Relaxed point defects in Na2ZnSiO4 (Pc)

Each is one defect in a periodic cell, named by the atoms that it adds and removes. Nearby atoms may have rearranged, and its site needn't be the most stable one. Unless it was free, the lattice is the bulk crystal's, which may come from another functional.

One Zn vacancy (Na16O32Si8Zn7, net moment 2 μB), relaxed in r2SCAN:
63
Lattice="-5.2234 5.4477 6.9831 5.2234 5.4477 -6.9831 -5.2458 -5.4477 -7.0028" pbc="T T T"
O -1.255 1.132 -12.166
O -0.432 2.219 -8.936
Na -2.68 1.736 -8.814
O -3.623 -1.497 -8.672
Si -0.03 3.769 -8.709
O -3.653 3.85 -8.604
O 1.6 3.911 -8.601
O -0.735 4.31 -7.342
Na -0.099 1.004 -7.078
Zn -2.758 -1.02 -6.997
Zn -2.666 4.412 -7.034
Zn 2.572 4.438 -7.024
O -3.055 0.883 -6.644
O -3.048 -2.186 -5.488
O -3.056 3.296 -5.488
O 2.156 3.303 -5.496
Na -5.342 3.866 -5.352
Si -2.631 1.723 -5.301
Na -0.12 3.708 -5.233
O -1.01 1.591 -5.109
O -6.235 1.706 -5.101
Na -5.075 -2.929 -4.202
O -3.212 6.573 -3.981
O -3.342 1.161 -3.936
O 1.735 6.588 -3.931
Na -2.69 -0.985 -3.593
Zn -5.255 0.969 -3.62
Na 2.597 4.537 -3.62
Zn -0.016 1.034 -3.544
Na -2.817 4.444 -3.537
Zn -0.172 6.499 -3.469
O -5.708 -0.828 -3.059
O -5.663 4.286 -3.142
O -0.505 4.603 -3.148
O -5.672 2.146 -2.024
O -0.359 2.18 -2.003
Na -8 1.815 -1.851
O -0.506 7.656 -1.945
Na -2.658 1.726 -1.791
Si -0.003 3.776 -1.819
Na -2.88 7.168 -1.81
Si -0.032 9.223 -1.799
Si -5.209 3.678 -1.676
O -3.613 3.828 -1.502
O -0.704 4.314 -0.463
O -0.745 9.881 -0.481
O -6.006 4.29 -0.417
Na -5.446 0.978 -0.122
Na 0.022 1.113 -0.039
Na -0.09 6.427 -0.023
Zn -2.543 4.415 0.052
O -8.161 0.889 0.288
O -3.253 0.854 0.303
O -3.024 6.3 0.375
O -3.014 3.233 1.526
Si -2.776 1.628 1.666
Si -7.761 1.71 1.663
Na -5.286 3.761 1.711
Si -2.612 7.187 1.695
O -6.132 1.671 1.834
O -3.322 6.594 3.043
Na -2.664 4.443 3.414
O -5.648 4.597 3.818
